Relaxed structures: Pmc21 AlInN2(100) [wurtzite (11-20)] on Pm-3m SrTiO3(100)

1 cell of AlInN2(100) on 2 of SrTiO3(100), with [010] along [011]; the film is strained by +2.8% and −4.2% in the plane and +1.0% along its normal. The learned potential PET-MAD placed the film on the substrate, for up to three pairs of terminations. DFT then relaxed up to 6 Å on each side of the interface, with the rest of the substrate held and the rest of the film rigid, and the same atoms of each slab alone.

The interface (12 Al, 12 In, 24 N, 30 O, 10 Sr and 10 Ti atoms), relaxed in r2SCAN+rVV10:
98
Lattice="3.902 3.902 0 -3.902 3.902 0 0 0 51.2" pbc="T T F"
O 1.948 1.948 6.869
O 1.948 5.85 6.869
Sr -3.898 3.904 7.077
Sr 0.004 3.904 7.077
O -0.001 1.949 8.815
Ti -1.95 1.952 8.769
Ti 1.952 1.952 8.769
O -1.952 3.9 8.814
O 1.95 3.9 8.814
O -0.001 5.851 8.815
O 1.95 1.949 10.78
Sr -3.9 3.903 10.823
Sr 0.002 3.903 10.823
O 1.95 5.851 10.78
Ti -1.951 1.951 12.715
O 0 1.951 12.715
Ti 1.951 1.951 12.715
O -1.951 3.902 12.715
O 1.951 3.902 12.715
O 0 5.853 12.715
Sr 0 0 14.666
O -1.951 1.951 14.666
O 1.951 1.951 14.666
Sr 0 3.902 14.666
Ti -1.951 1.951 16.617
O 0 1.951 16.617
Ti 1.951 1.951 16.617
O -1.951 3.902 16.617
O 1.951 3.902 16.617
O 0 5.853 16.617
Sr 0 0 18.568
O -1.951 1.951 18.568
O 1.951 1.951 18.568
Sr 0 3.902 18.568
O -0.006 2.047 20.405
O -2.047 3.909 20.405
Ti -1.867 1.925 20.523
Ti -1.927 5.768 20.523
O 2.037 3.918 20.606
O -0.015 5.767 20.606
Sr 0.148 3.829 22.402
Sr 0.072 7.655 22.402
O 1.679 1.792 22.476
O -1.792 2.222 22.476
O 2.196 3.993 24.055
O -0.091 5.608 24.055
Ti -1.81 1.854 24.426
Ti -1.855 5.711 24.426
O -0.057 2.618 24.87
O -2.619 3.958 24.87
N 2.367 2.556 26.202
Al 0.816 3.624 26.198
N 1.345 5.435 26.202
Al 0.277 6.986 26.197
In -1.122 1.62 27.783
N -0.095 3.483 27.843
N -3.484 3.994 27.844
In -1.623 5.023 27.783
N 2.334 2.445 29.458
Al 0.889 3.681 29.474
N 1.46 5.466 29.459
Al 0.223 6.909 29.472
In -1.103 1.649 31.125
N -0.06 3.518 31.124
N -3.506 3.943 31.125
In -1.662 5.017 31.126
N 2.322 2.445 32.787
Al 0.886 3.69 32.786
N 1.464 5.465 32.786
Al 0.216 6.9 32.786
In -1.103 1.649 34.447
N -0.06 3.518 34.447
N -3.506 3.943 34.447
In -1.662 5.017 34.448
N 2.322 2.445 36.109
Al 0.886 3.69 36.108
N 1.464 5.465 36.108
Al 0.216 6.9 36.108
In -1.103 1.649 37.769
N -0.06 3.518 37.769
N -3.506 3.943 37.77
In -1.662 5.017 37.77
N 2.322 2.445 39.432
Al 0.886 3.69 39.431
N 1.464 5.465 39.431
Al 0.216 6.9 39.431
In -1.114 1.66 41.084
N -0.062 3.519 41.08
N -3.522 3.951 41.079
In -1.669 5.014 41.084
N 2.311 2.449 42.776
Al 0.876 3.701 42.757
N 1.448 5.486 42.776
Al 0.196 6.923 42.76
In -0.984 1.665 44.306
N -0.102 3.543 44.347
N -3.549 4 44.349
In -1.669 4.879 44.307

The strained slab of Pmc21 AlInN2(100) [wurtzite (11-20)] alone (12 Al, 12 In and 24 N atoms), relaxed in r2SCAN+rVV10:
48
Lattice="3.902 3.902 0 -3.902 3.902 0 0 0 32" pbc="T T F"
N 2.288 2.478 6.87
N 1.421 5.512 6.869
Al 1.092 3.773 7.168
Al 0.125 6.708 7.167
In -1.104 1.693 8.496
In -1.698 5.003 8.496
N -0.073 3.533 8.612
N -3.536 3.969 8.612
N 2.32 2.418 10.217
N 1.485 5.477 10.218
Al 0.905 3.693 10.259
Al 0.208 6.89 10.257
In -1.102 1.646 11.895
N -0.059 3.515 11.894
N -3.505 3.939 11.895
In -1.661 5.013 11.896
N 2.323 2.441 13.557
Al 0.887 3.686 13.556
N 1.465 5.461 13.556
Al 0.217 6.896 13.556
In -1.102 1.646 15.217
N -0.059 3.515 15.217
N -3.505 3.939 15.217
In -1.661 5.013 15.218
N 2.323 2.441 16.879
Al 0.887 3.686 16.878
N 1.465 5.461 16.878
Al 0.217 6.896 16.879
In -1.102 1.646 18.54
N -0.059 3.515 18.539
N -3.505 3.939 18.54
In -1.661 5.013 18.541
N 2.323 2.441 20.202
Al 0.887 3.686 20.201
N 1.465 5.461 20.201
Al 0.217 6.896 20.201
N -3.521 3.947 21.849
In -1.113 1.656 21.855
N -0.061 3.515 21.85
In -1.669 5.011 21.854
N 2.312 2.445 23.546
Al 0.877 3.698 23.527
N 1.449 5.483 23.546
Al 0.197 6.919 23.53
In -0.983 1.661 25.076
N -0.101 3.539 25.117
N -3.548 3.996 25.119
In -1.668 4.875 25.078

The interface (12 Al, 12 In, 24 N, 30 O, 10 Sr and 10 Ti atoms), relaxed in r2SCAN+rVV10:
98
Lattice="3.902 3.902 0 -3.902 3.902 0 0 0 51.2" pbc="T T F"
O 1.948 1.948 6.764
O 1.948 5.85 6.764
Sr -3.898 3.904 6.973
Sr 0.004 3.904 6.973
O -0.001 1.949 8.711
Ti -1.95 1.952 8.665
Ti 1.952 1.952 8.665
O -1.952 3.9 8.71
O 1.95 3.9 8.71
O -0.001 5.851 8.711
O 1.95 1.949 10.676
Sr -3.9 3.903 10.719
Sr 0.002 3.903 10.719
O 1.95 5.851 10.676
Ti -1.951 1.951 12.611
O 0 1.951 12.611
Ti 1.951 1.951 12.611
O -1.951 3.902 12.611
O 1.951 3.902 12.611
O 0 5.853 12.611
Sr 0 0 14.562
O -1.951 1.951 14.562
O 1.951 1.951 14.562
Sr 0 3.902 14.562
Ti -1.951 1.951 16.513
O 0 1.951 16.513
Ti 1.951 1.951 16.513
O -1.951 3.902 16.513
O 1.951 3.902 16.513
O 0 5.853 16.513
Sr 0 0 18.464
O -1.951 1.951 18.464
O 1.951 1.951 18.464
Sr 0 3.902 18.464
O -0.008 1.977 20.445
O -1.975 3.912 20.445
O 1.981 3.911 20.364
Ti -1.912 5.83 20.419
O -0.007 5.826 20.363
Ti 1.97 5.81 20.419
Sr 0.048 3.835 22.279
Sr -3.837 3.853 22.278
O 1.995 2.082 22.373
O 1.82 5.81 22.373
O -0.074 1.546 24.188
O -1.545 3.976 24.189
Ti 2.012 5.729 24.369
Ti -1.827 5.792 24.37
O 1.421 3.96 24.463
O -0.057 6.383 24.463
In 0.045 3.396 26.079
In -3.395 3.857 26.078
N 1.566 1.81 26.295
N -1.809 2.336 26.296
N 3.143 3.772 27.781
N 0.13 4.663 27.782
Al 1.919 5.223 27.846
Al -1.322 5.887 27.846
In 0.052 3.311 29.45
In -3.305 3.846 29.446
N 1.645 1.806 29.495
N -1.802 2.252 29.497
N 3.182 3.754 31.128
N 0.138 4.636 31.129
Al 1.934 5.189 31.128
Al -1.298 5.881 31.128
N 1.658 1.808 32.789
N -1.788 2.232 32.789
In 0.056 3.306 32.79
In -3.287 3.841 32.789
N 3.182 3.754 34.45
N 0.138 4.636 34.452
Al 1.934 5.189 34.451
Al -1.298 5.881 34.45
N 1.658 1.808 36.111
N -1.788 2.232 36.112
In 0.056 3.306 36.113
In -3.287 3.841 36.112
N 3.182 3.754 37.773
N 0.138 4.636 37.774
Al 1.934 5.189 37.773
Al -1.298 5.881 37.773
N 1.658 1.808 39.434
N -1.788 2.232 39.434
In 0.056 3.306 39.435
In -3.287 3.841 39.434
N 3.204 3.77 41.109
N 0.136 4.611 41.11
Al 1.927 5.184 41.068
Al -1.28 5.888 41.065
N 1.637 1.826 42.714
N -1.819 2.27 42.714
In 0.013 3.3 42.833
In -3.292 3.896 42.831
Al 1.837 5.007 44.148
Al -1.097 5.977 44.146
N 3.131 3.812 44.449
N 0.099 4.683 44.448

The strained slab of Pmc21 AlInN2(100) [wurtzite (11-20)] alone (12 Al, 12 In and 24 N atoms), relaxed in r2SCAN+rVV10:
48
Lattice="3.902 3.902 0 -3.902 3.902 0 0 0 32" pbc="T T F"
N 1.61 1.82 6.881
N -1.821 2.292 6.883
In 0.058 3.185 6.9
In -3.186 3.844 6.898
N 3.158 3.772 8.447
N 0.128 4.647 8.447
Al 1.916 5.215 8.468
Al -1.315 5.888 8.468
In 0.055 3.304 10.135
In -3.3 3.843 10.131
N 1.657 1.805 10.154
N -1.802 2.24 10.155
N 3.182 3.753 11.798
N 0.138 4.635 11.799
Al 1.934 5.188 11.798
Al -1.298 5.88 11.798
N 1.658 1.807 13.459
N -1.788 2.231 13.459
In 0.056 3.305 13.46
In -3.287 3.84 13.459
N 3.182 3.753 15.12
N 0.138 4.635 15.121
Al 1.934 5.188 15.12
Al -1.298 5.88 15.12
N 1.658 1.807 16.781
N -1.788 2.231 16.782
In 0.056 3.305 16.782
In -3.287 3.84 16.781
N 3.182 3.753 18.443
N 0.138 4.635 18.444
Al 1.934 5.188 18.443
Al -1.298 5.88 18.442
N 1.658 1.807 20.103
N -1.788 2.231 20.104
In 0.056 3.305 20.105
In -3.287 3.84 20.104
Al 1.927 5.184 21.738
Al -1.28 5.887 21.735
N 3.204 3.769 21.778
N 0.136 4.61 21.78
N 1.637 1.825 23.383
N -1.819 2.269 23.384
In 0.013 3.299 23.502
In -3.292 3.895 23.5
Al 1.837 5.006 24.818
Al -1.097 5.976 24.816
N 3.131 3.811 25.119
N 0.099 4.682 25.117

The interface (12 Al, 12 In, 24 N, 30 O, 10 Sr and 10 Ti atoms), relaxed in r2SCAN+rVV10:
98
Lattice="3.902 3.902 0 -3.902 3.902 0 0 0 51.2" pbc="T T F"
Ti 1.89 1.905 6.948
O 0.046 1.98 6.86
O -1.913 3.937 6.854
O 1.989 3.937 6.854
Ti 1.89 5.806 6.948
O 0.046 5.881 6.86
Sr -0.035 3.886 8.688
Sr 3.867 3.886 8.688
O -1.932 1.957 8.788
O -1.932 5.859 8.788
O 0.022 1.952 10.738
O -1.923 3.902 10.739
O 1.979 3.902 10.739
O 0.022 5.854 10.738
Ti 1.908 1.948 10.756
Ti 1.908 5.85 10.756
Sr 0 0 12.678
O -1.951 1.951 12.678
O 1.951 1.951 12.678
Sr 0 3.902 12.678
Ti -1.951 1.951 14.629
O 0 1.951 14.629
Ti 1.951 1.951 14.629
O -1.951 3.902 14.629
O 1.951 3.902 14.629
O 0 5.853 14.629
Sr 0 0 16.58
O -1.951 1.951 16.58
O 1.951 1.951 16.58
Sr 0 3.902 16.58
Ti -1.951 1.951 18.531
O 0 1.951 18.531
Ti 1.951 1.951 18.531
O -1.951 3.902 18.531
O 1.951 3.902 18.531
O 0 5.853 18.531
Sr 0.008 3.896 20.441
Sr 0.005 7.795 20.441
O 1.976 1.986 20.476
O 1.917 5.829 20.476
O 0.003 1.902 22.332
O -1.901 3.9 22.333
O 1.952 3.901 22.449
Ti -1.932 5.83 22.444
Ti 1.969 5.83 22.444
O 0.002 5.853 22.448
Sr -0.015 3.811 24.13
Sr -3.812 3.914 24.13
O 1.805 1.902 24.434
O -1.903 2.096 24.434
N 2.884 3.946 26.219
N -0.045 4.918 26.219
Al 1.735 5.368 26.248
Al -1.468 6.068 26.248
N 1.415 1.973 27.83
N -1.974 2.484 27.83
In -0.119 3.526 27.806
In -3.527 4.019 27.806
N 2.962 3.96 29.484
N -0.061 4.845 29.483
Al 1.73 5.404 29.483
Al -1.509 6.076 29.485
N 1.447 2.012 31.139
N -1.999 2.436 31.14
In -0.155 3.51 31.141
In -3.498 4.045 31.14
N 2.971 3.958 32.801
N -0.073 4.84 32.802
Al 1.723 5.393 32.801
Al -1.509 6.085 32.801
N 1.447 2.012 34.462
N -1.999 2.436 34.462
In -0.155 3.51 34.463
In -3.498 4.045 34.462
N 2.971 3.958 36.123
N -0.073 4.84 36.125
Al 1.723 5.393 36.124
Al -1.509 6.085 36.123
N 1.447 2.012 37.784
N -1.999 2.436 37.785
In -0.155 3.51 37.786
In -3.498 4.045 37.785
N 2.971 3.958 39.446
N -0.073 4.84 39.447
Al 1.723 5.393 39.446
Al -1.509 6.085 39.446
N 1.445 2.012 41.095
N -2.015 2.444 41.094
In -0.163 3.508 41.099
In -3.509 4.055 41.1
N 2.955 3.98 42.791
N -0.084 4.844 42.791
Al 1.703 5.416 42.775
Al -1.519 6.097 42.772
In -0.162 3.372 44.323
In -3.379 4.06 44.322
N 1.405 2.037 44.362
N -2.042 2.493 44.364
